Relaxed structures: Sb(0001) on AlF3(11−20) (rhombohedral trifluoride structure)

The metal film is strained to fit the substrate, and the learned potential PET-MAD placed it. DFT then relaxed the substrate's upper half and the film's two nearest planes, with the rest of the film rigid.

The substrate's slab alone (32 Al and 96 F atoms), relaxed in r2SCAN+rVV10:
128
Lattice="-7.2175 -4.9942 0 6.0825 -14.9825 0 0 0 32.4351" pbc="T T F"
F -0.384 -15.855 5.501
F 2.146 -14.11 5.5
F -0.1 -10.86 5.501
F -4.503 -9.116 5.5
F 2.43 -9.116 5.5
F -6.75 -5.866 5.501
F 0.184 -5.866 5.501
F -4.22 -4.122 5.5
F -2.585 -14.982 6.392
F 4.348 -14.982 6.392
F -2.302 -9.988 6.392
F -2.018 -4.994 6.392
Al -0.839 -15.04 6.851
Al 2.602 -14.925 6.85
Al -0.555 -10.045 6.851
Al -4.048 -9.931 6.85
Al 2.885 -9.931 6.85
Al -0.271 -5.051 6.851
Al -3.765 -4.937 6.85
Al 0.013 -0.057 6.851
F 0.882 -14.983 7.477
F 1.165 -9.989 7.477
F -5.485 -4.995 7.477
F 1.449 -4.995 7.477
F -1.343 -18.446 7.646
F 2.823 -16.513 7.646
F -1.059 -13.452 7.646
F -3.827 -11.519 7.646
F 3.107 -11.519 7.646
F -0.776 -8.458 7.646
F -3.543 -6.525 7.646
F -0.492 -3.464 7.646
F -1.285 -16.013 8.249
F 3.048 -13.951 8.248
F -1.001 -11.019 8.249
F -3.602 -8.957 8.248
F 3.332 -8.957 8.248
F -0.717 -6.025 8.249
F -3.318 -3.963 8.248
F -0.434 -1.031 8.249
F 0.74 -17.479 8.707
F 1.024 -12.485 8.707
F -5.626 -7.491 8.707
F 1.307 -7.491 8.707
Al -0.987 -17.507 9.167
Al 2.467 -17.452 9.167
Al -4.183 -12.458 9.167
Al -0.703 -12.513 9.167
Al 2.751 -12.458 9.167
Al -3.899 -7.463 9.167
Al -0.419 -7.519 9.167
Al -0.136 -2.525 9.167
F -2.443 -12.485 9.636
F 4.491 -12.486 9.636
F -2.159 -7.491 9.636
F -1.876 -2.497 9.636
F -0.728 -18.981 10.129
F 2.208 -15.978 10.129
F -0.444 -13.987 10.129
F -4.442 -10.984 10.129
F 2.492 -10.984 10.129
F -0.16 -8.992 10.129
F -4.158 -5.99 10.129
F 0.124 -3.998 10.129
F -0.61 -16.51 10.637
F 2.374 -13.454 10.637
F -0.327 -11.516 10.637
F -4.276 -8.46 10.637
F 2.658 -8.46 10.637
F -0.043 -6.522 10.637
F -3.992 -3.466 10.637
F 0.241 -1.528 10.637
F -2.585 -14.983 11.107
F 4.349 -14.983 11.107
F -2.301 -9.989 11.107
F -2.018 -4.995 11.107
Al -0.847 -15.014 11.578
Al 2.611 -14.951 11.578
Al -4.039 -9.957 11.578
Al -0.564 -10.02 11.578
Al 2.895 -9.957 11.578
Al -3.755 -4.962 11.578
Al -0.28 -5.026 11.578
Al 0.004 -0.032 11.578
F 0.882 -14.982 12.027
F 1.166 -9.988 12.027
F -5.484 -4.994 12.027
F 1.449 -4.994 12.027
F -1.428 -18.514 12.497
F 2.907 -16.445 12.498
F -1.144 -13.52 12.497
F -3.743 -11.451 12.498
F 3.191 -11.451 12.498
F -0.86 -8.526 12.497
F -3.459 -6.456 12.498
F -0.577 -3.532 12.497
F -1.2 -15.948 13.104
F 2.964 -14.018 13.104
F -0.916 -10.953 13.104
F -3.686 -9.024 13.104
F 3.248 -9.024 13.104
F -0.633 -5.959 13.104
F -3.402 -4.029 13.104
F -0.349 -0.965 13.104
F 0.74 -17.48 13.265
F 1.024 -12.485 13.265
F -5.626 -7.491 13.265
F 1.308 -7.491 13.265
Al -0.98 -17.539 13.893
Al 2.46 -17.421 13.894
Al -0.696 -12.545 13.893
Al -4.19 -12.427 13.894
Al 2.744 -12.427 13.894
Al -0.412 -7.551 13.893
Al -3.906 -7.433 13.894
Al -0.128 -2.556 13.893
F -2.443 -12.485 14.355
F 4.491 -12.485 14.355
F -2.159 -7.491 14.355
F -1.875 -2.497 14.355
F -0.523 -18.364 15.238
F 2.002 -16.599 15.241
F -0.239 -13.37 15.238
F 2.286 -11.605 15.241
F 0.045 -8.376 15.238
F -4.364 -6.611 15.241
F 2.57 -6.611 15.241
F 0.328 -3.382 15.238

The strained film alone (48 Sb atoms), relaxed in r2SCAN+rVV10:
48
Lattice="-7.2175 -4.9942 0 6.0825 -14.9825 0 0 0 32.4351" pbc="T T F"
Sb 1.638 -16.166 17.543
Sb -2.589 -14.293 17.543
Sb 5.247 -13.669 17.543
Sb 1.02 -11.796 17.543
Sb -3.207 -9.923 17.543
Sb 0.401 -7.426 17.543
Sb -3.826 -5.553 17.543
Sb -0.217 -3.056 17.543
Sb -0.962 -16.34 18.995
Sb 2.647 -13.843 18.995
Sb -1.581 -11.97 18.995
Sb 2.028 -9.473 18.995
Sb -2.199 -7.6 18.995
Sb -6.426 -5.728 18.995
Sb 1.41 -5.103 18.995
Sb -2.817 -3.23 18.995
Sb 0.677 -18.329 21.228
Sb 4.286 -15.832 21.228
Sb 0.059 -13.959 21.228
Sb -4.168 -12.086 21.228
Sb 3.667 -11.462 21.228
Sb -0.56 -9.589 21.228
Sb -4.787 -7.717 21.228
Sb -1.178 -5.22 21.228
Sb 1.674 -16.04 22.738
Sb -2.553 -14.167 22.738
Sb 5.283 -13.543 22.738
Sb 1.055 -11.67 22.738
Sb -3.172 -9.798 22.738
Sb 0.437 -7.3 22.738
Sb -3.79 -5.428 22.738
Sb -0.181 -2.93 22.738
Sb -0.938 -16.248 25.009
Sb 2.671 -13.751 25.009
Sb -1.556 -11.878 25.009
Sb 2.052 -9.381 25.009
Sb -2.175 -7.508 25.009
Sb -6.402 -5.636 25.009
Sb 1.434 -5.011 25.009
Sb -2.793 -3.139 25.009
Sb 0.677 -18.329 26.52
Sb 4.286 -15.832 26.52
Sb 0.059 -13.959 26.52
Sb -4.168 -12.086 26.52
Sb 3.667 -11.462 26.52
Sb -0.56 -9.589 26.52
Sb -4.787 -7.717 26.52
Sb -1.178 -5.22 26.52
